Relaxed structures from a DFT study of N on O's site next to interstitial H in HfSiO4 (I41/amd)

They can include metastable forms, forms that only their symmetry keeps from distorting, and reference structures, such as a clean host or a free molecule. Many lattices were held, and may come from another functional. Learned potentials proposed many of the starting structures, and made any amorphous part.

A supercell with the defect (1 H, 30 Hf, 1 N, 119 O and 30 Si atoms, charge +1, net moment 1 μB), relaxed in HSE06:
181
Lattice="9.8718 3.2906 8.9562 3.2906 -9.8718 -8.9562 -3.2906 9.8718 -8.9562" pbc="T T T"
Si -0.119 1.628 -15.764
O 1.213 -1.563 -15.247
H 1.386 0.295 -14.816
N 1.337 1.326 -14.835
Hf 3.426 1.681 -14.153
O 3.32 -0.418 -13.77
O 0.042 3.678 -13.116
Si 3.296 -1.637 -12.692
Hf -0.071 1.656 -12.567
O 2.072 -4.93 -12.28
O 2.055 1.654 -12.315
O 4.507 1.66 -12.266
O 2.075 -1.633 -11.617
O 4.506 -1.645 -11.607
Si 3.284 -4.929 -11.198
Si 3.264 1.652 -11.207
Hf 0.003 4.955 -11.184
O -0.018 0.439 -10.761
O 6.581 0.433 -10.79
O -0.023 2.857 -10.759
O 6.593 2.859 -10.785
O 3.289 -6.144 -10.121
O 3.285 -3.715 -10.116
O 3.268 0.438 -10.129
O 3.261 2.862 -10.125
Hf 3.277 -8.226 -9.748
Hf 3.297 -1.638 -9.709
Si -0.012 1.647 -9.666
Si 6.576 1.644 -9.705
Hf 3.286 4.938 -9.701
O 1.217 -1.644 -9.298
O 5.37 -1.639 -9.295
O -1.217 4.938 -9.29
O 1.207 4.938 -9.291
O 5.358 4.93 -9.288
O 5.363 -4.937 -8.619
O 1.209 1.648 -8.608
O 7.789 1.627 -8.625
O 5.361 1.653 -8.627
O -1.215 8.234 -8.612
Hf 3.288 -4.919 -8.217
Si 6.582 -1.64 -8.212
Hf 3.288 1.648 -8.211
Si -0.005 4.932 -8.207
Si 6.578 4.937 -8.218
O 9.723 3.711 -7.873
O 3.263 -7.002 -7.814
O 3.297 -2.855 -7.801
O 3.299 -0.428 -7.805
O 3.285 3.722 -7.802
O 3.286 6.15 -7.799
O 6.583 -2.854 -7.131
O 6.579 -0.428 -7.128
O -0.004 3.722 -7.125
O 6.604 3.728 -7.128
O -0.005 6.149 -7.127
O 6.596 6.143 -7.124
Hf 6.579 -4.921 -6.721
Si 3.302 -1.641 -6.722
Hf -0.001 1.643 -6.704
Hf 6.576 1.643 -6.719
Si 3.284 4.935 -6.72
Hf 0.029 8.208 -6.721
O 4.507 -4.951 -6.307
O 2.082 -4.948 -6.301
O 2.08 1.644 -6.305
O 8.655 1.64 -6.306
O 4.506 1.652 -6.307
O 2.088 8.228 -6.308
O 4.513 8.222 -6.306
O 2.091 -1.647 -5.639
O 4.511 -1.647 -5.637
O 8.659 -1.64 -5.633
O 2.074 4.937 -5.636
O 4.502 4.933 -5.642
O 8.704 4.958 -5.591
Si 3.297 -4.956 -5.222
Hf 6.584 -1.638 -5.223
Si 3.293 1.645 -5.224
Si 9.854 1.651 -5.216
Hf -0.004 4.935 -5.222
Hf 6.553 4.937 -5.225
Si 3.301 8.226 -5.224
O 6.579 -6.143 -4.806
O 6.579 -3.717 -4.815
O 0.008 0.427 -4.815
O 6.583 0.439 -4.813
O 0.001 2.858 -4.814
O 6.589 2.867 -4.812
O -0.004 7.023 -4.822
O 6.585 7.002 -4.811
O 9.881 2.897 -4.156
O 3.292 -3.746 -4.136
O 9.865 -3.724 -4.141
O 3.297 0.431 -4.142
O 9.872 0.446 -4.136
O 3.291 2.858 -4.141
O 3.293 7.012 -4.143
O 3.298 9.441 -4.144
Si 6.577 -4.923 -3.727
Hf 3.301 -1.647 -3.738
Hf 9.869 -1.649 -3.733
Si 0.004 1.642 -3.739
Si 6.585 1.651 -3.73
Hf 3.275 4.935 -3.731
Si 6.587 8.22 -3.732
O 1.229 -1.662 -3.33
O 5.369 -1.647 -3.32
O 7.795 -1.639 -3.32
O 1.206 4.944 -3.324
O 5.351 4.933 -3.324
O 7.767 4.937 -3.295
O 1.214 1.646 -2.654
O 7.804 1.659 -2.652
O 7.805 8.207 -2.654
O 5.362 -4.929 -2.648
O 7.79 -4.932 -2.648
O 5.373 1.649 -2.648
O 5.375 8.225 -2.65
Hf 9.864 -4.933 -2.242
Si 6.582 -1.644 -2.238
Hf 3.295 1.645 -2.241
Hf 9.878 1.631 -2.225
Si 6.542 4.933 -2.222
Hf 3.294 8.224 -2.24
O 3.289 -2.855 -1.823
O 9.868 -2.856 -1.834
O 3.289 -0.429 -1.827
O 9.873 -0.431 -1.827
O 3.282 3.721 -1.826
O 3.287 6.149 -1.827
O 6.582 -2.857 -1.157
O 6.583 -0.43 -1.157
O 6.591 10.296 -1.16
O 6.562 3.72 -1.148
O 6.562 6.148 -1.148
Si 3.288 -1.638 -0.743
Si 9.874 -1.648 -0.747
Hf 6.583 1.644 -0.746
Si 3.285 4.936 -0.746
Hf 6.58 8.219 -0.745
O 11.071 -4.913 -0.358
O 2.06 1.644 -0.318
O 8.664 1.641 -0.334
O 4.5 1.651 -0.334
O 4.506 8.233 -0.335
O 8.663 -1.651 0.336
O 4.504 -1.645 0.338
O 11.087 -1.644 0.334
O 4.497 4.936 0.339
O 8.645 4.936 0.355
Hf 6.591 -1.649 0.743
Si 9.88 1.644 0.747
Si 3.288 1.657 0.745
Hf 6.568 11.501 0.721
Hf 6.57 4.936 0.76
O 6.598 0.428 1.156
O 6.597 2.857 1.159
O 6.578 7.015 1.161
O 6.588 9.446 1.165
O 3.31 0.435 1.827
O 9.887 0.429 1.826
O 3.308 2.861 1.842
O 9.883 2.858 1.826
Hf 9.878 -1.645 2.239
Si 6.63 1.642 2.232
Si 6.581 8.228 2.242
O 5.365 4.93 2.654
O 7.793 4.935 2.66
O 5.423 1.642 3.325
O 7.829 1.642 3.32
O 7.793 8.232 3.324
Hf 9.895 1.638 3.727
Si 6.579 4.933 3.736
O 9.882 -0.441 4.14
O 6.579 3.718 4.816
Hf 6.618 1.643 5.239
O 8.674 1.633 5.632
O 8.659 4.933 6.295
Si 9.89 1.633 6.708
O 9.887 2.85 7.777
